Relaxed structures: Im-3m W(100) on I4/m Ta4N5(001)

5 cells of W(100) on 1 of Ta4N5(001), with [012] along [100]; the film is strained by −3.0% and −3.0% in the plane and +2.4% along its normal. The learned potential PET-MAD placed the film on the substrate, for up to three pairs of terminations. DFT then relaxed up to 6 Å on each side of the interface, with the rest of the substrate held and the rest of the film rigid, and the same atoms of each slab alone.

The interface (N30Ta24W40), relaxed in r2SCAN+rVV10:
94
Lattice="6.8486 0 0 0 6.8486 0 0 0 38.4" pbc="T T F"
N 3.422 3.42 7.197
N 4.691 0.669 7.297
N 0.678 2.151 7.299
N 6.179 4.687 7.296
N 2.156 6.17 7.301
Ta 2.643 1.387 7.532
Ta 5.462 2.636 7.533
Ta 1.387 4.203 7.536
Ta 4.207 5.455 7.534
Ta 4.912 0.678 9.501
N 2.786 1.375 9.511
Ta 0.676 1.928 9.499
N 5.468 2.788 9.511
N 1.373 4.057 9.513
Ta 6.168 4.912 9.496
N 4.059 5.471 9.511
Ta 1.932 6.165 9.499
N 6.847 6.844 9.565
N 4.722 0.633 11.649
Ta 2.693 1.48 11.639
N 0.635 2.13 11.649
Ta 5.362 2.692 11.639
Ta 1.485 4.155 11.641
N 6.209 4.72 11.648
Ta 4.15 5.36 11.639
N 2.124 6.216 11.649
N 3.424 3.42 11.665
N 2.797 1.319 13.748
N 5.528 2.796 13.748
N 1.319 4.049 13.748
N 4.049 5.527 13.747
Ta 4.909 0.722 13.808
Ta 0.723 1.935 13.808
Ta 6.123 4.91 13.808
Ta 1.937 6.124 13.809
N 6.847 6.847 13.778
Ta 2.707 1.458 15.871
Ta 5.388 2.707 15.872
N 3.423 3.423 15.878
Ta 1.457 4.14 15.871
Ta 4.14 5.388 15.871
N 4.733 0.642 15.958
N 0.642 2.114 15.958
N 6.205 4.733 15.958
N 2.114 6.205 15.959
N 2.754 1.332 17.966
N 5.514 2.754 17.966
N 1.332 4.093 17.966
N 4.092 5.515 17.966
N 6.848 6.848 17.966
Ta 4.829 0.716 18.189
Ta 0.716 2.018 18.189
Ta 6.13 4.829 18.19
Ta 2.018 6.131 18.19
W 2.753 1.382 20.04
W 5.465 2.754 20.04
W 1.381 4.094 20.04
W 4.093 5.466 20.04
W 6.848 -0.001 20.09
W 4.79 0.686 21.623
W 0.686 2.057 21.623
W 3.423 3.424 21.647
W 6.161 4.791 21.623
W 2.056 6.162 21.623
W 6.848 0 23.27
W 2.74 1.369 23.269
W 5.479 2.741 23.269
W 1.368 4.107 23.269
W 4.107 5.48 23.27
W 4.792 0.689 24.886
W 0.688 2.055 24.886
W 3.423 3.424 24.881
W 6.159 4.793 24.886
W 2.054 6.16 24.886
W 6.848 0 26.51
W 2.738 1.369 26.51
W 5.478 2.739 26.51
W 1.369 4.109 26.51
W 4.108 5.479 26.51
W 4.793 0.685 28.104
W 0.684 2.055 28.104
W 3.424 3.425 28.104
W 6.163 4.795 28.104
W 2.054 6.164 28.104
W 0.002 0.002 29.766
W 2.742 1.371 29.766
W 5.481 2.741 29.766
W 1.372 4.111 29.766
W 4.112 5.481 29.766
W 4.803 0.685 31.247
W 0.694 2.054 31.247
W 3.433 3.424 31.247
W 6.172 4.794 31.247
W 2.063 6.163 31.247

The strained slab of Im-3m W(100) alone (W40), relaxed in r2SCAN+rVV10:
40
Lattice="6.8486 0 0 0 6.8486 0 0 0 25.6" pbc="T T F"
W 4.108 5.482 7.131
W 2.907 1.168 7.3
W 5.313 2.95 7.3
W 1.579 4.277 7.299
W 6.64 6.686 7.301
W 0.683 2.059 8.711
W 4.803 0.704 8.872
W 3.412 3.412 8.872
W 6.177 4.787 8.871
W 2.038 6.178 8.87
W 0 0.019 10.486
W 2.722 1.375 10.486
W 5.493 2.741 10.486
W 1.367 4.098 10.486
W 4.108 5.483 10.475
W 4.792 0.698 12.1
W 0.683 2.058 12.1
W 3.424 3.418 12.1
W 6.172 4.799 12.1
W 2.044 6.167 12.1
W 6.847 0.004 13.725
W 2.738 1.373 13.725
W 5.477 2.743 13.725
W 1.368 4.113 13.725
W 4.108 5.482 13.725
W 4.793 0.689 15.319
W 0.684 2.059 15.319
W 3.423 3.429 15.319
W 6.163 4.798 15.319
W 2.054 6.168 15.319
W 0.002 0.005 16.982
W 2.741 1.375 16.982
W 5.481 2.745 16.982
W 1.372 4.115 16.982
W 4.111 5.484 16.982
W 4.802 0.688 18.463
W 0.693 2.058 18.463
W 3.433 3.428 18.463
W 6.172 4.798 18.463
W 2.063 6.167 18.463
